Relaxed structures from a DFT study of F on O's site in GeO2 (P3121)

They can include metastable forms and reference structures, such as a clean host or a free molecule. Learned potentials proposed many of the starting structures, and made any amorphous part.

A periodic cell (FGe42O83, charge +1), relaxed in HSE06:
126
Lattice="-2.533 4.3873 -11.3955 12.6649 -4.3873 0 -10.1319 -8.7745 0" pbc="T T T"
Ge 1.36 -6.394 -11.382
Ge -1.145 -1.994 -11.384
Ge -3.683 2.388 -11.394
O -9.361 -4.857 -10.857
O -4.318 -4.85 -10.852
O -1.768 -0.463 -10.851
O 8.369 -0.464 -10.856
O 0.767 -4.855 -10.843
O 3.331 -0.467 -10.832
F -6.859 -0.608 -10.75
O 3.791 -3.153 -10.135
O -3.779 -7.464 -10.044
O 1.291 -7.481 -10.023
O -6.305 -3.123 -10.016
O -1.243 -3.086 -10.031
O -3.8 1.282 -10.049
O 1.295 1.29 -10.046
Ge -10.36 -4.406 -9.503
Ge -5.262 -4.432 -9.451
Ge -0.226 -4.387 -9.49
Ge -2.759 0.002 -9.495
Ge 2.313 0.001 -9.49
Ge 7.382 0.019 -9.505
Ge 4.716 -4.323 -9.327
O -3.786 -1.302 -8.963
O 1.297 -1.307 -8.967
O 6.349 -1.275 -8.959
O -1.253 3.079 -8.958
O -6.316 -5.696 -8.925
O -1.254 -5.678 -8.946
O 3.825 -5.715 -8.921
O 5.891 -3.889 -8.17
O -1.772 -8.303 -8.138
O -9.351 -3.954 -8.149
O -4.282 -3.922 -8.117
O 0.784 -3.927 -8.145
O -1.782 0.465 -8.131
O 3.301 0.452 -8.129
Ge -6.227 -6.794 -7.568
Ge -1.159 -6.77 -7.591
Ge 3.908 -6.834 -7.55
Ge -3.674 -2.375 -7.593
Ge 1.38 -2.389 -7.603
Ge 6.476 -2.327 -7.585
Ge -1.156 1.996 -7.595
O 0.475 -7.014 -7.051
O -2.039 -2.608 -7.06
O 3.034 -2.638 -7.093
O 0.479 1.753 -7.061
O -4.588 -7.015 -7.04
O -7.109 -2.631 -7.049
O 8.095 -2.601 -7.046
O 0.494 -10.528 -6.234
O -7.128 -6.161 -6.221
O 3.005 -6.17 -6.228
O -2.055 -6.147 -6.232
O 0.499 -1.765 -6.238
O 5.54 -1.756 -6.241
O -4.583 -1.749 -6.245
Ge -8.769 -6.396 -5.695
Ge -3.686 -6.386 -5.688
Ge 1.364 -6.396 -5.687
Ge 6.457 -6.387 -5.689
Ge -1.141 -1.991 -5.699
Ge 3.902 -2.004 -5.71
Ge 8.999 -1.989 -5.68
O 3.293 -9.242 -5.162
O 5.822 -4.855 -5.171
O 0.779 -4.849 -5.157
O -1.747 -0.457 -5.153
O 3.275 -0.476 -5.175
O -1.743 -9.23 -5.133
O -4.295 -4.852 -5.138
O 3.813 -3.094 -4.357
O -8.864 -7.485 -4.338
O -3.78 -7.476 -4.332
O 1.273 -7.484 -4.33
O -6.3 -3.082 -4.329
O -1.242 -3.085 -4.346
O 8.89 -3.095 -4.341
Ge -2.757 -8.771 -3.794
Ge 2.306 -8.78 -3.801
Ge -5.286 -4.384 -3.787
Ge -0.211 -4.372 -3.806
Ge 4.838 -4.386 -3.808
Ge 9.921 -4.385 -3.8
Ge 2.287 -0.015 -3.814
O 1.285 -10.076 -3.257
O -6.331 -5.667 -3.252
O -1.241 -5.67 -3.266
O 3.804 -5.675 -3.271
O 8.89 -5.683 -3.264
O 1.273 -1.309 -3.258
O 6.352 -1.293 -3.26
O -6.847 -8.315 -2.459
O -1.806 -8.283 -2.408
O 3.299 -8.308 -2.448
O -4.309 -3.926 -2.413
O 0.766 -3.926 -2.435
O 5.828 -3.923 -2.449
O 10.896 -3.924 -2.432
Ge 1.375 -11.161 -1.898
Ge -6.287 -6.772 -1.916
Ge -1.129 -6.761 -1.924
Ge 3.895 -6.765 -1.917
Ge -3.671 -2.384 -1.914
Ge 1.377 -2.391 -1.895
Ge 6.439 -2.388 -1.907
O -4.634 -6.999 -1.37
O 5.541 -6.989 -1.389
O -2.047 -2.634 -1.354
O 3.014 -2.628 -1.363
O 8.073 -2.624 -1.362
O 3.007 -11.404 -1.349
O 0.478 -7.013 -1.339
O -2.071 -6.121 -0.565
O 5.544 -1.753 -0.551
O 0.474 -10.522 -0.549
O -7.13 -6.156 -0.528
O 8.097 -6.189 -0.529
O 3.016 -6.146 -0.546
O 0.485 -1.764 -0.534
Ge -3.634 -6.59 -0.055
Ge -1.158 -10.77 -0.012
Ge 6.443 -6.362 -0.05
Ge 3.911 -2.006 -0.007

A periodic cell (FGe42O83, charge -1), relaxed in HSE06:
126
Lattice="-2.533 4.3873 -11.3955 12.6649 -4.3873 0 -10.1319 -8.7745 0" pbc="T T T"
Ge 1.247 -6.72 -11.08
O -9.237 -4.849 -10.864
O -4.322 -4.841 -10.883
O 3.304 -0.467 -10.866
O 8.239 -0.526 -10.915
O -6.851 -0.462 -10.836
O -1.75 -0.478 -10.847
O 0.875 -5.042 -10.608
F -0.224 -7.331 -10.147
O -1.187 -3.118 -10.063
O -3.795 1.279 -10.086
O 1.265 1.255 -10.062
O -3.747 -7.43 -10.047
O -6.321 -3.084 -10.025
O 3.832 -3.058 -10.027
Ge -10.377 -4.153 -9.692
Ge -5.283 -4.376 -9.506
Ge 4.84 -4.362 -9.478
Ge -2.729 0.038 -9.502
Ge 2.314 -0.007 -9.507
Ge 7.383 0.026 -9.509
Ge -0.224 -4.426 -9.426
O -11.361 -5.52 -9.077
O -6.291 -5.676 -8.947
O 3.807 -5.617 -8.888
O 1.307 -1.306 -8.947
O -3.744 -1.249 -8.922
O 6.333 -1.247 -8.942
O -1.442 -5.454 -8.719
O -9.411 -3.862 -8.216
O -4.283 -3.896 -8.16
O 3.305 0.473 -8.155
O -1.737 0.608 -8.198
O -1.827 -8.285 -8.106
O 0.748 -3.901 -8.065
O 5.861 -3.887 -8.146
Ge -1.131 2.178 -7.723
Ge -6.214 -6.773 -7.6
Ge 3.898 -6.776 -7.59
Ge -1.217 -6.743 -7.578
Ge -3.669 -2.372 -7.596
Ge 1.394 -2.378 -7.577
Ge 6.458 -2.349 -7.602
O 0.452 -6.956 -7.107
O -7.131 -2.65 -7.052
O -2.034 -2.586 -7.05
O 8.096 -2.591 -7.073
O 0.478 1.865 -7.125
O -4.587 -7.027 -7.046
O 3.032 -2.616 -7.041
O 0.493 -10.423 -6.329
O -7.111 -6.164 -6.237
O 2.999 -6.183 -6.215
O -4.587 -1.792 -6.233
O 5.566 -1.754 -6.226
O 0.505 -1.728 -6.223
O -2.066 -6.24 -6.129
Ge -8.763 -6.376 -5.731
Ge -3.72 -6.441 -5.65
Ge 1.353 -6.42 -5.712
Ge 6.441 -6.422 -5.7
Ge -1.127 -1.988 -5.688
Ge 3.932 -1.994 -5.686
Ge 9.024 -1.963 -5.736
O 5.834 -4.879 -5.175
O -1.754 -9.235 -5.145
O 3.345 -9.224 -5.148
O -4.371 -4.925 -5.106
O 0.773 -4.891 -5.122
O -1.73 -0.459 -5.134
O 3.319 -0.464 -5.146
O 1.244 -7.551 -4.386
O -8.878 -7.51 -4.411
O -1.239 -3.107 -4.357
O 8.95 -3.062 -4.384
O -3.837 -7.55 -4.313
O -6.334 -3.11 -4.335
O 3.847 -3.095 -4.337
Ge -2.759 -8.807 -3.789
Ge 2.314 -8.799 -3.808
Ge -5.354 -4.427 -3.752
Ge -0.228 -4.4 -3.786
Ge 4.858 -4.407 -3.813
Ge 9.938 -4.362 -3.79
Ge 2.299 0.011 -3.811
O 1.369 -10.147 -3.268
O 3.822 -5.689 -3.267
O 8.886 -5.652 -3.273
O 1.287 -1.305 -3.282
O 6.375 -1.35 -3.253
O -1.267 -5.675 -3.227
O -6.417 -5.65 -3.142
O -6.864 -8.301 -2.451
O 5.871 -3.974 -2.464
O -4.314 -3.913 -2.453
O -1.777 -8.313 -2.436
O 3.258 -8.291 -2.437
O 0.763 -3.915 -2.438
O 10.899 -3.924 -2.41
Ge 1.444 -11.184 -1.855
Ge -1.18 -6.777 -1.88
Ge 3.91 -6.776 -1.908
Ge -3.699 -2.376 -1.932
Ge 1.376 -2.375 -1.909
Ge 6.468 -2.442 -1.899
Ge -6.359 -6.768 -1.781
O 5.54 -7.022 -1.361
O -2.065 -2.651 -1.405
O 8.104 -2.658 -1.362
O 3.002 -2.624 -1.356
O 3.049 -11.458 -1.285
O -4.674 -6.99 -1.336
O 0.457 -7.003 -1.344
O 0.464 -10.444 -0.611
O 3.013 -6.135 -0.561
O 8.07 -6.147 -0.57
O 0.448 -1.742 -0.575
O -2.104 -6.163 -0.54
O 5.571 -1.849 -0.54
O -7.246 -6.258 -0.404
Ge -1.135 -10.751 -0.025
Ge -3.744 -6.393 0
Ge 1.39 -6.4 0.001
Ge 6.444 -6.389 -0.011
Ge -1.185 -2.014 -0.041
Ge 3.923 -2.013 0.001

A periodic cell (FGe42O83, charge +1), relaxed in DD-r2SCAN (33.9% exact exchange):
126
Lattice="-2.4979 4.3265 -11.2657 12.4895 -4.3265 0 -9.9916 -8.653 0" pbc="T T T"
Ge 1.349 -6.29 -11.251
Ge -1.121 -1.95 -11.254
Ge -3.623 2.372 -11.264
O -9.241 -4.773 -10.741
O -4.27 -4.762 -10.733
O 0.748 -4.769 -10.725
O -1.75 -0.436 -10.733
O 3.275 -0.446 -10.717
O 8.246 -0.438 -10.739
F -6.773 -0.585 -10.638
O 3.743 -3.094 -10.013
O 1.264 -7.361 -9.901
O -3.739 -7.342 -9.924
O -6.225 -3.058 -9.885
O -1.238 -3.026 -9.91
O -3.762 1.28 -9.93
O 1.268 1.288 -9.924
Ge -10.234 -4.346 -9.395
Ge -0.241 -4.325 -9.381
Ge -2.739 0.004 -9.387
Ge 2.267 0 -9.383
Ge 7.262 0.022 -9.398
Ge -5.205 -4.368 -9.339
Ge 4.644 -4.273 -9.225
O -1.247 -5.615 -8.852
O -3.744 -1.299 -8.87
O 1.271 -1.306 -8.871
O 6.251 -1.273 -8.866
O -1.247 3.019 -8.865
O 3.772 -5.659 -8.826
O -6.239 -5.632 -8.827
O 5.812 -3.855 -8.077
O -1.758 -8.203 -8.037
O -9.232 -3.921 -8.048
O -4.225 -3.885 -8.014
O 0.762 -3.889 -8.043
O -1.77 0.444 -8.03
O 3.249 0.427 -8.03
Ge 3.865 -6.759 -7.464
Ge -6.133 -6.715 -7.481
Ge -1.136 -6.689 -7.504
Ge -3.612 -2.354 -7.507
Ge 1.37 -2.37 -7.516
Ge 6.398 -2.312 -7.503
Ge -1.133 1.955 -7.508
O -4.505 -6.916 -6.966
O 0.487 -6.918 -6.977
O -6.99 -2.603 -6.971
O -1.988 -2.567 -6.987
O 3.013 -2.607 -7.021
O 8.006 -2.561 -6.976
O 0.491 1.727 -6.988
O 0.509 -10.377 -6.155
O -2.007 -6.057 -6.154
O 2.983 -6.084 -6.153
O -4.498 -1.722 -6.167
O 0.515 -1.737 -6.159
O 5.484 -1.735 -6.167
O -7.01 -6.078 -6.141
Ge -8.64 -6.295 -5.631
Ge -3.627 -6.279 -5.622
Ge 1.354 -6.293 -5.623
Ge 6.378 -6.286 -5.622
Ge 3.858 -1.965 -5.647
Ge -1.114 -1.945 -5.634
Ge 8.884 -1.943 -5.616
O -1.728 -9.082 -5.081
O 3.24 -9.097 -5.109
O -4.243 -4.765 -5.084
O 0.761 -4.764 -5.105
O 5.733 -4.771 -5.121
O 3.222 -0.456 -5.124
O -1.726 -0.429 -5.1
O -8.753 -7.368 -4.283
O -3.739 -7.353 -4.274
O 1.245 -7.364 -4.274
O -6.219 -3.02 -4.268
O -1.234 -3.024 -4.291
O 3.751 -3.036 -4.302
O 8.757 -3.033 -4.286
Ge 2.257 -8.658 -3.758
Ge -0.224 -4.31 -3.763
Ge 4.756 -4.326 -3.766
Ge 9.769 -4.321 -3.758
Ge 2.239 -0.018 -3.773
Ge -2.735 -8.647 -3.749
Ge -5.228 -4.322 -3.74
O 1.255 -9.952 -3.228
O -6.253 -5.604 -3.218
O -1.236 -5.605 -3.237
O 3.743 -5.614 -3.24
O 8.759 -5.62 -3.239
O 1.244 -1.309 -3.228
O 6.253 -1.29 -3.23
O -6.764 -8.218 -2.425
O -1.79 -8.181 -2.373
O 3.243 -8.21 -2.412
O -4.255 -3.888 -2.374
O 0.745 -3.889 -2.399
O 5.741 -3.885 -2.416
O 10.733 -3.884 -2.395
Ge 1.363 -11.019 -1.875
Ge -6.193 -6.694 -1.892
Ge -1.108 -6.675 -1.901
Ge 3.85 -6.687 -1.895
Ge -3.608 -2.362 -1.896
Ge 1.366 -2.373 -1.873
Ge 6.358 -2.368 -1.886
O -4.556 -6.912 -1.353
O 5.483 -6.897 -1.379
O 2.991 -2.594 -1.355
O 7.98 -2.584 -1.354
O 2.984 -11.245 -1.339
O 0.487 -6.911 -1.33
O -1.996 -2.593 -1.349
O -2.029 -6.028 -0.553
O -4.505 -10.382 -0.538
O 0.486 -10.371 -0.534
O -7.013 -6.067 -0.514
O 2.993 -6.059 -0.533
O 8.005 -6.099 -0.522
O 0.499 -1.738 -0.52
Ge -1.135 -10.602 -0.011
Ge -3.579 -6.483 -0.046
Ge 6.364 -6.263 -0.05
Ge 3.865 -1.964 -0.007

A periodic cell (FGe42O83, charge -1), relaxed in DD-r2SCAN (33.9% exact exchange):
126
Lattice="-2.4979 4.3265 -11.2657 12.4895 -4.3265 0 -9.9916 -8.653 0" pbc="T T T"
Ge -6.192 -1.957 -11.265
Ge 1.379 2.356 -11.263
Ge 1.234 -6.62 -10.934
O -4.278 -4.749 -10.764
O 8.112 -0.493 -10.803
O -9.108 -4.758 -10.746
O -6.774 -0.431 -10.72
O -1.739 -0.443 -10.734
O 3.246 -0.438 -10.75
O 0.835 -4.961 -10.49
F -0.243 -7.214 -10.01
O -3.755 1.291 -9.962
O -3.712 -7.305 -9.926
O -6.252 -3.017 -9.901
O -1.184 -3.044 -9.938
O 3.761 -2.993 -9.903
O 1.234 1.258 -9.937
Ge -10.239 -4.088 -9.578
Ge -5.232 -4.307 -9.395
Ge 4.75 -4.294 -9.367
Ge -2.71 0.049 -9.394
Ge 2.264 -0.002 -9.396
Ge 7.261 0.033 -9.405
Ge -0.249 -4.355 -9.313
O -11.21 -5.445 -8.983
O 6.233 -1.242 -8.851
O -6.219 -5.605 -8.849
O 3.74 -5.551 -8.789
O 1.276 -1.299 -8.85
O -3.702 -1.237 -8.827
O -1.453 -5.378 -8.62
O -9.284 -3.823 -8.114
O -4.239 -3.848 -8.058
O 3.25 0.455 -8.053
O -1.72 0.598 -8.1
O -1.816 -8.181 -8.01
O 0.724 -3.858 -7.963
O 5.767 -3.843 -8.045
Ge -1.105 2.148 -7.637
Ge -6.121 -6.688 -7.511
Ge -1.201 -6.655 -7.496
Ge 3.851 -6.692 -7.499
Ge 1.381 -2.354 -7.489
Ge -3.61 -2.345 -7.509
Ge 6.375 -2.324 -7.518
O 0.491 1.846 -7.05
O -4.505 -6.923 -6.973
O 0.458 -6.849 -7.044
O -7.014 -2.609 -6.975
O 3.008 -2.576 -6.967
O 8.002 -2.55 -7.002
O -1.987 -2.541 -6.977
O 0.505 -10.265 -6.253
O -6.994 -6.074 -6.154
O -4.505 -1.758 -6.154
O 2.969 -6.097 -6.135
O 0.518 -1.698 -6.142
O 5.507 -1.721 -6.149
O -2.019 -6.152 -6.048
Ge -8.634 -6.27 -5.663
Ge 1.332 -6.316 -5.651
Ge 8.905 -1.915 -5.673
Ge -3.662 -6.334 -5.583
Ge 6.362 -6.313 -5.632
Ge -1.103 -1.939 -5.62
Ge 3.886 -1.947 -5.62
O -1.743 -9.087 -5.093
O 3.288 -9.075 -5.094
O -4.32 -4.836 -5.053
O 0.747 -4.805 -5.069
O 5.743 -4.789 -5.122
O -1.714 -0.429 -5.079
O 3.264 -0.435 -5.093
O -8.768 -7.385 -4.35
O -3.799 -7.428 -4.257
O 1.205 -7.434 -4.336
O -6.256 -3.045 -4.277
O -1.235 -3.043 -4.299
O 3.782 -3.031 -4.28
O 8.815 -2.998 -4.328
Ge 2.261 -8.674 -3.764
Ge 4.771 -4.342 -3.769
Ge 2.248 0.014 -3.767
Ge -2.742 -8.684 -3.745
Ge -5.299 -4.363 -3.708
Ge -0.246 -4.336 -3.741
Ge 9.783 -4.295 -3.744
O 1.257 -1.302 -3.254
O 1.344 -10.023 -3.232
O -1.268 -5.606 -3.195
O 3.753 -5.621 -3.237
O 8.75 -5.583 -3.241
O 6.272 -1.346 -3.223
O -6.344 -5.585 -3.115
O -6.788 -8.198 -2.41
O -1.767 -8.211 -2.399
O 3.196 -8.185 -2.401
O -4.267 -3.871 -2.415
O 0.742 -3.874 -2.403
O 5.777 -3.935 -2.426
O 10.735 -3.881 -2.371
Ge -1.164 -6.693 -1.857
Ge 3.859 -6.691 -1.886
Ge -3.644 -2.352 -1.91
Ge 1.363 -2.352 -1.888
Ge 6.385 -2.421 -1.877
Ge 1.429 -11.041 -1.824
Ge -6.277 -6.68 -1.757
O 5.478 -6.921 -1.352
O -2.021 -2.611 -1.397
O 8.009 -2.615 -1.355
O -4.605 -6.888 -1.324
O 0.462 -6.898 -1.335
O 2.978 -2.583 -1.346
O 3.012 -11.323 -1.249
O 0.472 -10.289 -0.593
O 7.973 -6.057 -0.557
O 0.458 -1.711 -0.563
O -2.066 -6.072 -0.525
O 2.987 -6.042 -0.547
O 5.512 -1.822 -0.524
O -7.142 -6.153 -0.393
Ge -1.118 -10.578 -0.024
Ge 1.374 -6.286 0
Ge 6.359 -6.282 -0.011
Ge -1.164 -1.963 -0.043

A periodic cell (FGe42O83, charge +1), relaxed in r2SCAN:
126
Lattice="-2.4937 4.3191 -11.3492 12.4683 -4.3191 0 -9.9746 -8.6383 0" pbc="T T T"
Ge 1.353 -6.269 -11.335
Ge -1.114 -1.938 -11.336
Ge -3.612 2.378 -11.348
O -9.223 -4.722 -10.844
O -4.263 -4.71 -10.837
O 0.75 -4.718 -10.83
O -1.749 -0.395 -10.839
O 3.273 -0.398 -10.824
O 8.231 -0.395 -10.844
F -6.77 -0.544 -10.748
O 3.68 -3.064 -10.056
O -3.768 -7.307 -9.973
O -1.271 -3.001 -9.959
O -3.791 1.299 -9.979
O 1.227 1.307 -9.974
O 1.225 -7.327 -9.95
O -6.255 -3.034 -9.937
Ge -10.227 -4.337 -9.465
Ge -0.249 -4.317 -9.451
Ge -2.744 0.004 -9.457
Ge 2.253 0.002 -9.454
Ge 7.24 0.024 -9.468
Ge -5.209 -4.36 -9.409
Ge 4.615 -4.257 -9.284
O -3.772 -1.316 -8.958
O 1.234 -1.323 -8.963
O 6.202 -1.286 -8.954
O -1.282 2.996 -8.954
O 3.72 -5.663 -8.912
O -6.266 -5.642 -8.919
O -1.279 -5.625 -8.943
O -1.753 -8.23 -8.074
O -9.215 -3.953 -8.084
O 0.765 -3.925 -8.08
O 5.809 -3.889 -8.113
O -1.761 0.401 -8.068
O 3.245 0.385 -8.067
O -4.219 -3.919 -8.049
Ge -1.127 -6.686 -7.56
Ge -3.601 -2.359 -7.562
Ge 1.373 -2.374 -7.572
Ge 6.395 -2.313 -7.559
Ge -1.125 1.943 -7.564
Ge 3.861 -6.754 -7.516
Ge -6.117 -6.712 -7.537
O 0.523 -6.928 -7.053
O -1.95 -2.589 -7.063
O 3.043 -2.623 -7.096
O 8.03 -2.58 -7.053
O 0.527 1.703 -7.063
O -4.461 -6.927 -7.045
O -6.943 -2.616 -7.05
O 0.544 -10.34 -6.177
O 3.013 -6.051 -6.17
O -6.962 -6.044 -6.164
O -1.967 -6.024 -6.177
O -4.454 -1.699 -6.187
O 0.548 -1.713 -6.183
O 5.513 -1.709 -6.185
Ge -8.619 -6.275 -5.672
Ge -3.615 -6.261 -5.665
Ge 1.356 -6.273 -5.664
Ge 6.372 -6.268 -5.664
Ge 3.859 -1.954 -5.689
Ge -1.108 -1.935 -5.676
Ge 8.874 -1.934 -5.658
O 3.238 -9.04 -5.169
O 0.761 -4.714 -5.167
O 5.726 -4.724 -5.182
O -1.726 -0.39 -5.162
O 3.222 -0.413 -5.186
O -1.724 -9.027 -5.146
O -4.235 -4.716 -5.147
O -8.773 -7.337 -4.291
O -3.769 -7.323 -4.284
O 1.207 -7.332 -4.281
O -6.248 -3 -4.278
O -1.27 -2.999 -4.297
O 3.709 -3.012 -4.309
O 8.705 -3.011 -4.293
Ge -2.74 -8.633 -3.779
Ge 2.244 -8.643 -3.785
Ge -5.23 -4.318 -3.768
Ge -0.233 -4.302 -3.79
Ge 4.739 -4.319 -3.793
Ge 9.742 -4.315 -3.784
Ge 2.226 -0.019 -3.802
O 1.217 -9.954 -3.276
O -6.28 -5.617 -3.268
O -1.27 -5.614 -3.284
O 3.7 -5.623 -3.286
O 8.704 -5.626 -3.279
O 1.206 -1.328 -3.279
O 6.206 -1.306 -3.278
O -6.753 -8.249 -2.417
O -1.782 -8.209 -2.37
O 3.239 -8.237 -2.404
O -4.248 -3.923 -2.37
O 0.746 -3.924 -2.393
O 5.734 -3.919 -2.409
O 10.72 -3.918 -2.39
Ge 1.367 -11.008 -1.889
Ge -6.178 -6.695 -1.905
Ge -1.099 -6.674 -1.917
Ge 3.848 -6.684 -1.907
Ge -3.597 -2.37 -1.908
Ge 1.368 -2.376 -1.887
Ge 6.352 -2.371 -1.9
O 3.016 -11.245 -1.374
O -4.509 -6.928 -1.399
O 0.524 -6.924 -1.364
O 5.509 -6.907 -1.412
O -1.956 -2.611 -1.384
O 3.021 -2.61 -1.389
O 8.003 -2.6 -1.389
O -4.462 -10.342 -0.516
O 0.521 -10.33 -0.514
O 8.029 -6.086 -0.49
O -6.962 -6.038 -0.492
O -1.991 -6 -0.533
O 3.025 -6.025 -0.512
O 0.533 -1.71 -0.501
Ge -1.128 -10.573 -0.012
Ge -3.568 -6.471 -0.048
Ge 6.357 -6.242 -0.048
Ge 3.863 -1.951 -0.007

A periodic cell (FGe42O83, charge -1), relaxed in r2SCAN:
126
Lattice="-2.4937 4.3191 -11.3492 12.4683 -4.3191 0 -9.9746 -8.6383 0" pbc="T T T"
Ge 1.385 2.357 -11.345
Ge 1.246 -6.579 -11.022
O -4.274 -4.702 -10.862
O 8.084 -0.454 -10.922
O -9.079 -4.713 -10.849
O -6.763 -0.39 -10.825
O -1.743 -0.391 -10.847
O 3.243 -0.404 -10.85
O 0.829 -4.892 -10.608
F -0.234 -7.193 -10.071
O -3.747 -7.278 -9.976
O -1.237 -3.004 -9.984
O -3.78 1.321 -10.001
O 1.198 1.272 -9.984
O -6.276 -2.988 -9.947
O 3.715 -2.976 -9.949
Ge -10.218 -4.075 -9.635
Ge -5.236 -4.299 -9.459
Ge 2.253 -0.005 -9.464
Ge 7.234 0.027 -9.479
Ge -2.714 0.052 -9.462
Ge -0.271 -4.335 -9.389
Ge 4.73 -4.295 -9.437
O -1.24 3.181 -9.069
O -6.253 -5.613 -8.935
O 3.696 -5.572 -8.88
O -3.735 -1.253 -8.922
O 1.236 -1.315 -8.938
O 6.186 -1.266 -8.94
O -1.503 -5.367 -8.704
O -1.807 -8.207 -8.059
O -9.254 -3.868 -8.137
O -4.238 -3.879 -8.085
O 5.756 -3.886 -8.079
O 3.248 0.412 -8.086
O -1.71 0.552 -8.13
O 0.717 -3.888 -8.002
Ge -1.093 2.132 -7.689
Ge -6.108 -6.684 -7.563
Ge -1.193 -6.649 -7.565
Ge -3.6 -2.345 -7.567
Ge 6.368 -2.336 -7.572
Ge 3.856 -6.693 -7.547
Ge 1.381 -2.359 -7.545
O -4.461 -6.927 -7.051
O 0.494 -6.849 -7.134
O -1.947 -2.551 -7.059
O 8.022 -2.576 -7.077
O 0.528 1.812 -7.116
O -6.96 -2.623 -7.044
O 3.035 -2.597 -7.042
O 0.539 -10.234 -6.27
O 2.998 -6.061 -6.156
O -6.946 -6.045 -6.169
O -4.456 -1.724 -6.173
O 0.551 -1.673 -6.163
O 5.531 -1.703 -6.171
O -1.975 -6.129 -6.077
Ge -8.613 -6.252 -5.696
Ge 1.332 -6.291 -5.699
Ge 6.364 -6.29 -5.668
Ge -1.099 -1.923 -5.664
Ge 3.882 -1.94 -5.661
Ge 8.894 -1.912 -5.712
Ge -3.644 -6.312 -5.63
O -1.743 -9.036 -5.157
O 3.282 -9.018 -5.152
O 5.733 -4.74 -5.179
O 3.263 -0.396 -5.153
O -4.297 -4.779 -5.122
O 0.744 -4.749 -5.137
O -1.715 -0.382 -5.145
O 1.161 -7.398 -4.35
O -8.785 -7.351 -4.346
O -3.825 -7.393 -4.269
O -6.271 -3.018 -4.28
O -1.274 -3.014 -4.308
O 3.733 -3.012 -4.287
O 8.755 -2.978 -4.33
Ge -2.748 -8.67 -3.776
Ge 2.239 -8.655 -3.794
Ge -0.258 -4.325 -3.772
Ge 4.748 -4.338 -3.794
Ge 9.756 -4.288 -3.769
Ge 2.24 0.012 -3.79
Ge -5.289 -4.359 -3.741
O 1.295 -10.022 -3.282
O 3.706 -5.636 -3.281
O 8.703 -5.596 -3.284
O 6.221 -1.361 -3.271
O 1.223 -1.321 -3.301
O -6.357 -5.607 -3.179
O -1.307 -5.612 -3.247
O -6.771 -8.231 -2.398
O -1.764 -8.237 -2.396
O 3.181 -8.216 -2.389
O 5.763 -3.97 -2.419
O -4.252 -3.913 -2.407
O 0.741 -3.909 -2.399
O 10.725 -3.913 -2.369
Ge -1.16 -6.687 -1.875
Ge 3.853 -6.695 -1.896
Ge -3.631 -2.364 -1.92
Ge 1.368 -2.359 -1.9
Ge 6.377 -2.426 -1.893
Ge 1.428 -11.024 -1.84
Ge -6.254 -6.678 -1.775
O -4.556 -6.9 -1.362
O 0.497 -6.901 -1.379
O 5.499 -6.942 -1.383
O -1.982 -2.637 -1.424
O 3.009 -2.609 -1.378
O 8.03 -2.633 -1.392
O 3.04 -11.305 -1.28
O 0.498 -10.243 -0.574
O -2.024 -6.039 -0.504
O 3.016 -6.018 -0.52
O 7.99 -6.036 -0.534
O 5.542 -1.802 -0.501
O 0.493 -1.684 -0.543
O -7.09 -6.094 -0.389
Ge -1.117 -10.554 -0.023
Ge -3.68 -6.265 0
Ge 1.369 -6.259 -0.004
Ge 6.349 -6.273 -0.008
Ge -1.156 -1.952 -0.043
